Relaxed point defects in As2Te3 (C2/m)

Each is one defect in a periodic cell, named by the atoms that it adds and removes. Nearby atoms may have rearranged, and its site needn't be the most stable one. Unless it was free, the lattice is the bulk crystal's, which may come from another functional.

One interstitial Ga atom (As20GaTe30, charge +3), loosely relaxed in r2SCAN+rVV10:
51
Lattice="-0.859 0 9.9575 7.312 -10.0561 0.0209 7.312 10.0561 0.0209" pbc="T T T"
Te 5.587 -2.01 0.285
Te 5.456 -6.034 0.428
Te 5.463 2.02 0.413
Te 12.671 0.079 0.518
Te 5.354 5.968 0.475
As 10.03 -4.17 1.307
As 3.116 -2.009 1.326
As 10.049 0.177 1.352
As 2.997 1.972 1.512
As 10.293 4.073 1.532
Ga 12.501 -2.014 2.058
Te 7.242 -4.051 2.502
Te 7.243 0.036 2.506
Te 7.43 -8.077 2.71
Te 7.412 4.064 2.706
Te 7.741 8.046 2.77
Te 3.678 -4.078 3.527
Te 3.689 0.05 3.516
Te 10.77 1.944 3.498
Te 3.478 4.107 3.473
Te 10.673 -1.995 3.921
As 8.014 -2.011 4.038
As 8.271 -5.997 4.152
As 8.246 1.986 4.156
As 1.182 0.09 4.279
As 8.482 5.947 4.303
As 5.411 -6.03 5.747
As 5.335 -2.019 5.743
As 5.364 2.011 5.703
As 5.376 6.062 5.827
As 12.703 -0.011 5.867
Te 2.857 2.011 6.603
Te 10.197 4.015 6.622
Te 10.185 -4.025 6.693
Te 2.872 -2.013 6.657
Te 10.193 0.023 6.693
Te 6.376 -4.034 7.229
Te 6.356 0.023 7.193
Te 6.335 -8.034 7.323
Te 6.313 4.01 7.277
Te 6.367 8.046 7.354
As 10.841 2.131 8.441
As 3.532 3.904 8.402
As 10.851 -2.006 8.547
As 3.717 -4.031 8.576
As 3.716 0.01 8.566
Te 8.389 -6.123 9.618
Te 8.355 -2.005 9.55
Te 8.387 2.097 9.626
Te 1.202 -0.018 9.676
Te 8.512 6.054 9.689

One interstitial Ga atom (As20GaTe30, charge +1), loosely relaxed in r2SCAN+rVV10:
51
Lattice="-0.859 0 9.9575 7.312 -10.0561 0.0209 7.312 10.0561 0.0209" pbc="T T T"
Te 5.433 -6.048 0.336
Te 5.439 -1.99 0.338
Te 5.278 6.036 0.347
Te 12.68 -0.023 0.392
Te 5.368 2.035 0.373
As 9.978 -4.025 1.193
As 2.935 -2.037 1.414
As 10.167 0.088 1.449
As 2.853 1.921 1.426
As 10.238 4.049 1.436
Te 7.329 -4.02 2.611
Te 7.454 -8.111 2.73
Te 7.464 0.061 2.754
Te 7.595 4.037 2.926
Te 7.597 8.023 2.909
Ga 5.415 6.027 3.295
Te 3.815 -4.023 3.393
Te 10.862 -1.927 3.407
Te 3.727 0.039 3.374
Te 11.054 1.971 3.389
Te 3.524 3.938 3.386
As 8.323 -5.995 4.142
As 8.35 -2.061 4.149
As 1.268 0.054 4.284
As 8.604 1.944 4.321
As 8.718 6.034 4.412
As 5.308 -6.017 5.774
As 5.307 -2.023 5.774
As 12.594 -0.014 5.787
As 5.292 2.028 5.77
As 5.381 6.032 6.019
Te 10.142 -4.023 6.547
Te 2.825 -1.989 6.591
Te 10.099 -0.007 6.627
Te 2.798 2.019 6.607
Te 10.136 4.007 6.61
Te 6.269 -8.078 7.257
Te 6.302 -4.022 7.284
Te 6.271 0.03 7.261
Te 6.331 3.93 7.42
Te 6.326 8.138 7.41
As 3.533 3.966 8.536
As 3.604 -4.02 8.557
As 10.843 -1.96 8.556
As 3.58 0.019 8.571
As 10.892 1.995 8.592
Te 8.314 -6.099 9.568
Te 8.314 -1.952 9.573
Te 1.048 -0.051 9.618
Te 8.359 2.057 9.642
Te 8.415 6.035 9.683

One interstitial Ga atom (As20GaTe30, charge +2, atomic moments summing to 0.6 μB), relaxed in r2SCAN+rVV10:
51
Lattice="-0.859 0 9.9575 7.312 -10.0561 0.0209 7.312 10.0561 0.0209" pbc="T T T"
Te 5.449 -6.035 0.362
Te 5.454 -2.007 0.368
Te 12.687 0.01 0.401
Te 5.374 2.006 0.381
Te 5.329 6.034 0.359
As 10.015 -4.024 1.14
As 2.964 -2.065 1.406
As 10.167 0.134 1.433
As 2.851 1.878 1.412
As 10.271 4.079 1.426
Te 7.39 -4.019 2.628
Te 7.428 -8.069 2.74
Te 7.443 0.021 2.751
Te 7.559 4.089 2.891
Te 7.561 7.972 2.878
Ga 5.297 6.026 3.239
Te 3.813 -4.023 3.396
Te 3.653 0.021 3.417
Te 10.97 1.991 3.437
Te 10.922 -1.886 3.477
Te 3.597 3.893 3.463
As 8.358 -5.984 4.167
As 8.376 -2.066 4.174
As 1.169 0.035 4.262
As 8.494 1.967 4.295
As 8.712 6.033 4.403
As 5.336 -6.011 5.786
As 5.337 -2.032 5.785
As 12.582 0.009 5.773
As 5.275 1.998 5.757
As 5.296 6.033 5.963
Te 10.08 -4.023 6.586
Te 2.846 -2 6.593
Te 2.79 1.987 6.645
Te 10.157 4.016 6.612
Te 10.095 0.019 6.662
Te 6.288 -8.064 7.262
Te 6.32 -4.022 7.311
Te 6.293 0.011 7.268
Te 6.307 3.955 7.322
Te 6.301 8.112 7.322
As 3.614 -4.02 8.536
As 3.549 3.915 8.53
As 10.859 -1.906 8.553
As 3.622 0.001 8.579
As 10.932 2.01 8.596
Te 8.337 -6.094 9.576
Te 8.335 -1.957 9.578
Te 1.082 -0.068 9.618
Te 8.393 2.08 9.641
Te 8.423 6.035 9.66
